Relaxed point defects in Ti3Ge2Os5 (R-3m)

Each is one defect in a periodic cell, named by the atoms that it adds and removes. Nearby atoms may have rearranged, and its site needn't be the most stable one. Unless it was free, the lattice is the bulk crystal's, which may come from another functional.

One interstitial O atom (Ge16OOs40Ti24), relaxed in r2SCAN with the lattice free:
81
Lattice="-4.29 -7.5193 -0.0253 -8.5799 0 0 0 19.9925 -17.6802" pbc="T T T"
Os -10.733 13.602 -16.891
Os -6.443 13.753 -16.85
Os -8.623 17.468 -16.811
Os -4.262 17.468 -16.811
Ge -6.443 11.327 -16.148
Ge -8.542 14.937 -15.967
Ge -4.343 14.937 -15.967
Ge -10.733 11.194 -15.936
Os -2.153 15.925 -15.266
Os -8.542 12.448 -15.033
Os -4.343 12.448 -15.033
Os -6.443 16.283 -15.017
Ti -8.495 9.973 -14.175
Ti -4.39 9.973 -14.175
Ti -2.153 13.662 -14.208
Ti -6.443 13.773 -14.159
O -6.443 9.789 -13.916
Os -10.733 11.219 -13.29
Os -8.597 14.982 -13.287
Os -4.289 14.982 -13.287
Os -6.443 11.524 -13.037
Ti -10.733 8.763 -12.365
Ti -6.443 8.712 -12.322
Ti -8.613 12.539 -12.314
Ti -4.272 12.539 -12.314
Os -10.733 6.346 -11.459
Os -6.443 6.261 -11.511
Os -8.591 10.027 -11.486
Os -4.294 10.027 -11.486
Ge -8.595 7.526 -10.616
Ge -4.291 7.526 -10.616
Ge -2.153 11.274 -10.606
Ge -6.443 11.305 -10.529
Os -8.579 5.019 -9.72
Os -4.306 5.019 -9.72
Os -6.443 8.766 -9.724
Os -2.153 8.798 -9.708
Ti -8.586 2.509 -8.853
Ti -4.3 2.509 -8.853
Ti -6.443 6.27 -8.844
Ti -2.153 6.281 -8.841
Os -10.733 3.763 -7.962
Os -6.443 3.767 -7.967
Os -8.586 7.524 -7.958
Os -4.299 7.524 -7.958
Ge -10.733 1.253 -7.092
Ge -6.443 1.254 -7.096
Ge -8.587 5.011 -7.076
Ge -4.298 5.011 -7.076
Os -8.589 2.499 -6.193
Os -4.296 2.499 -6.193
Os -6.443 6.262 -6.186
Os -2.153 6.259 -6.181
Ti -8.585 -0.006 -5.366
Ti -4.301 -0.006 -5.366
Ti -6.443 3.751 -5.357
Ti -2.153 3.753 -5.346
Os -6.443 1.241 -4.447
Os -2.153 1.24 -4.448
Os -4.297 5.001 -4.434
Os -0.009 5.001 -4.434
Ti -10.733 -1.269 -3.562
Ti -6.443 -1.272 -3.539
Ti -8.588 2.489 -3.529
Ti -4.298 2.489 -3.529
Os -10.733 -3.777 -2.729
Os -6.443 -3.783 -2.707
Os -8.587 -0.017 -2.696
Os -4.299 -0.017 -2.696
Ge -8.585 -2.531 -1.811
Ge -4.301 -2.531 -1.811
Ge -6.443 1.227 -1.805
Ge -2.153 1.232 -1.807
Os -2.153 -1.281 -0.959
Os -8.575 -5.037 -0.931
Os -4.31 -5.037 -0.931
Os -6.443 -1.302 -0.926
Ti -10.733 -3.827 -0.086
Ti -6.443 -3.747 -0.028
Ti -8.575 -0.027 -0.03
Ti -4.311 -0.027 -0.03
